Relaxed structures: Fm-3m AgBr(100) on Fd-3m Ge(100)

5 cells of AgBr(100) on 5 of Ge(100), with [03-1] along [01-3]; the film is strained by −1.4% and −1.4% in the plane and +1.7% along its normal. The learned potential PET-MAD placed the film on the substrate, for up to three pairs of terminations. DFT then relaxed up to 6 Å on each side of the interface, with the rest of the substrate held and the rest of the film rigid, and the same atoms of each slab alone.

The interface (40 Ag, 40 Br, 80 Ge and 10 H atoms), relaxed in r2SCAN+rVV10:
170
Lattice="4.0008 8.0016 0 -8.0016 4.0008 0 0 0 60.48" pbc="T T F"
H -2.807 2.016 7.198
H -1.188 2.007 7.203
H -6.807 6.016 7.198
H -5.189 6.008 7.203
H -2.807 6.016 7.198
H -1.188 6.008 7.203
H 1.194 6.016 7.198
H 2.812 6.008 7.203
H -2.807 10.017 7.198
H -1.188 10.009 7.203
Ge -3.996 2.009 8.143
Ge 0.005 2.009 8.143
Ge -3.996 6.01 8.143
Ge 0.005 6.01 8.143
Ge -3.996 10.011 8.143
Ge 0.003 0.008 9.52
Ge -3.997 4.009 9.52
Ge 0.003 4.009 9.52
Ge -3.997 8.01 9.52
Ge 0.003 8.01 9.52
Ge -5.998 4.005 10.929
Ge -1.997 4.005 10.929
Ge 2.004 4.005 10.929
Ge -1.997 8.006 10.929
Ge 2.004 8.006 10.929
Ge -1.999 2.005 12.35
Ge -6 6.005 12.35
Ge -1.999 6.005 12.35
Ge 2.001 6.005 12.35
Ge -2 10.006 12.35
Ge -4.001 2 13.767
Ge 0 2 13.767
Ge -4.001 6.001 13.767
Ge 0 6.001 13.767
Ge -4.001 10.002 13.767
Ge 0 0 15.181
Ge -4.001 4.001 15.181
Ge 0 4.001 15.181
Ge -4.001 8.002 15.181
Ge 0 8.002 15.181
Ge -6.001 4.001 16.596
Ge -2 4.001 16.596
Ge 2 4.001 16.596
Ge -2 8.002 16.596
Ge 2 8.002 16.596
Ge -2 2 18.01
Ge -6.001 6.001 18.01
Ge -2 6.001 18.01
Ge 2 6.001 18.01
Ge -2 10.002 18.01
Ge -4.001 2 19.425
Ge 0 2 19.425
Ge -4.001 6.001 19.425
Ge 0 6.001 19.425
Ge -4.001 10.002 19.425
Ge 0 0 20.839
Ge -4.001 4.001 20.839
Ge 0 4.001 20.839
Ge -4.001 8.002 20.839
Ge 0 8.002 20.839
Ge -6.001 4.001 22.254
Ge -2 4.001 22.254
Ge 2 4.001 22.254
Ge -2 8.002 22.254
Ge 2 8.002 22.254
Ge -2 2 23.668
Ge -6.001 6.001 23.668
Ge -2 6.001 23.668
Ge 2 6.001 23.668
Ge -2 10.002 23.668
Ge -4.007 2.016 25.125
Ge 0.004 2.056 25.05
Ge -3.996 5.906 25.079
Ge -0.003 6.077 25.089
Ge -4.003 9.946 25.095
Ge -0.017 0.027 26.379
Ge -0.006 4.08 26.454
Ge -4.03 7.878 26.473
Ge -4.045 3.968 26.624
Ge -0.034 8.053 26.597
Ge -1.961 4.041 27.943
Ge -6.031 7.887 27.895
Ge 2.06 8.042 27.903
Ge -6.139 4.078 27.975
Ge -2.077 7.9 28.001
Ge 2.619 5.954 29.026
Ge -1.13 2.047 29.109
Ge -2.888 9.997 29.057
Ge -6.622 6.023 29.403
Ge -1.496 5.958 29.417
Ag 0.671 6.186 30.735
Br -3.34 5.863 31.09
Ag -1.742 9.447 31.26
Ag -4.54 10.24 31.413
Br -1.836 2.207 31.455
Ag -6.388 5.899 31.901
Ag -1.176 4.771 32.541
Br -0.375 7.792 32.672
Br 1.749 4.442 32.784
Br -6.718 3.426 32.876
Br -1.13 4.971 35.27
Br -3.377 8.172 35.446
Ag -1.432 2.189 35.49
Br -4.15 2.694 35.467
Ag -3.905 5.453 35.506
Br -6.664 5.879 35.504
Br 2.192 7.446 35.494
Ag -0.604 7.86 35.486
Ag 1.784 4.669 35.566
Ag -3.009 10.982 35.599
Br -1.408 2.244 38.377
Ag -4.209 2.644 38.377
Br 1.792 4.644 38.377
Ag -1.008 5.044 38.377
Br -3.809 5.444 38.377
Ag -6.61 5.844 38.377
Ag 2.192 7.445 38.377
Br -0.608 7.845 38.377
Ag -3.409 8.245 38.377
Br -3.009 11.045 38.377
Ag -1.408 2.244 41.295
Br -4.209 2.644 41.295
Ag 1.792 4.644 41.295
Br -1.008 5.044 41.295
Ag -3.809 5.444 41.295
Br -6.61 5.844 41.295
Br 2.192 7.445 41.295
Ag -0.608 7.845 41.295
Br -3.409 8.245 41.295
Ag -3.009 11.045 41.295
Br -1.408 2.244 44.212
Ag -4.209 2.644 44.212
Br 1.792 4.644 44.212
Ag -1.008 5.044 44.212
Br -3.809 5.444 44.212
Ag -6.61 5.844 44.212
Ag 2.192 7.445 44.212
Br -0.608 7.845 44.212
Ag -3.409 8.245 44.212
Br -3.009 11.045 44.212
Ag -1.408 2.244 47.13
Br -4.209 2.644 47.13
Ag 1.792 4.644 47.13
Br -1.008 5.044 47.13
Ag -3.809 5.444 47.13
Br -6.61 5.844 47.13
Br 2.192 7.445 47.13
Ag -0.608 7.845 47.13
Br -3.409 8.245 47.13
Ag -3.009 11.045 47.13
Br -1.403 2.243 49.984
Br 1.798 4.643 49.984
Br -3.803 5.444 49.984
Br -0.602 7.844 49.984
Br -3.003 11.045 49.984
Ag -4.208 2.642 50.266
Ag -1.007 5.042 50.266
Ag -6.608 5.842 50.266
Ag 2.194 7.442 50.266
Ag -3.407 8.243 50.266
Ag -1.404 2.25 52.776
Ag 1.797 4.65 52.776
Ag -3.804 5.45 52.776
Ag -0.604 7.851 52.776
Ag -3.004 11.052 52.776
Br -4.202 2.652 53.14
Br -1.002 5.052 53.14
Br -6.603 5.852 53.14
Br 2.199 7.453 53.14
Br -3.402 8.253 53.14

The strained slab of Fm-3m AgBr(100) alone (40 Ag and 40 Br atoms), relaxed in r2SCAN+rVV10:
80
Lattice="4.0008 8.0016 0 -8.0016 4.0008 0 0 0 34.56" pbc="T T F"
Br -1.837 2.816 6.909
Br 1.365 5.212 6.916
Br -4.239 6.008 6.91
Br -1.034 8.411 6.91
Br -3.441 11.61 6.91
Ag 0.894 2.497 7.429
Ag -4.711 3.294 7.43
Ag -1.507 5.7 7.435
Ag 1.697 8.105 7.435
Ag -3.904 8.893 7.424
Ag -1.356 2.199 9.699
Ag 1.845 4.6 9.705
Ag -3.756 5.402 9.703
Ag -0.555 7.8 9.703
Ag -2.955 11.002 9.702
Br -4.171 2.62 10.071
Br -0.972 5.019 10.074
Br -6.573 5.819 10.072
Br 2.229 7.421 10.074
Br -3.371 8.222 10.071
Br -1.403 2.26 12.92
Ag -4.204 2.66 12.92
Br 1.798 4.661 12.92
Ag -1.003 5.061 12.92
Br -3.804 5.461 12.92
Ag -6.604 5.861 12.92
Ag 2.198 7.461 12.92
Br -0.603 7.861 12.92
Ag -3.404 8.262 12.92
Br -3.003 11.062 12.92
Ag -1.403 2.26 15.838
Br -4.204 2.66 15.838
Ag 1.798 4.661 15.838
Br -1.003 5.061 15.838
Ag -3.804 5.461 15.838
Br -6.604 5.861 15.838
Br 2.198 7.461 15.838
Ag -0.603 7.861 15.838
Br -3.404 8.262 15.838
Ag -3.003 11.062 15.838
Br -1.403 2.26 18.755
Ag -4.204 2.66 18.755
Br 1.798 4.661 18.755
Ag -1.003 5.061 18.755
Br -3.804 5.461 18.755
Ag -6.604 5.861 18.755
Ag 2.198 7.461 18.755
Br -0.603 7.861 18.755
Ag -3.404 8.262 18.755
Br -3.003 11.062 18.755
Ag -1.403 2.26 21.673
Br -4.204 2.66 21.673
Ag 1.798 4.661 21.673
Br -1.003 5.061 21.673
Ag -3.804 5.461 21.673
Br -6.604 5.861 21.673
Br 2.198 7.461 21.673
Ag -0.603 7.861 21.673
Br -3.404 8.262 21.673
Ag -3.003 11.062 21.673
Br -1.397 2.26 24.526
Br 1.804 4.66 24.526
Br -3.798 5.46 24.526
Br -0.597 7.861 24.526
Br -2.997 11.062 24.526
Ag -4.202 2.658 24.809
Ag -1.002 5.059 24.809
Ag -6.603 5.859 24.809
Ag 2.199 7.459 24.809
Ag -3.402 8.259 24.809
Ag -1.399 2.267 27.318
Ag 1.802 4.667 27.318
Ag -3.799 5.467 27.318
Ag -0.599 7.868 27.318
Ag -2.999 11.069 27.318
Br -4.197 2.669 27.683
Br -0.996 5.069 27.683
Br -6.597 5.869 27.683
Br 2.204 7.47 27.683
Br -3.397 8.27 27.683
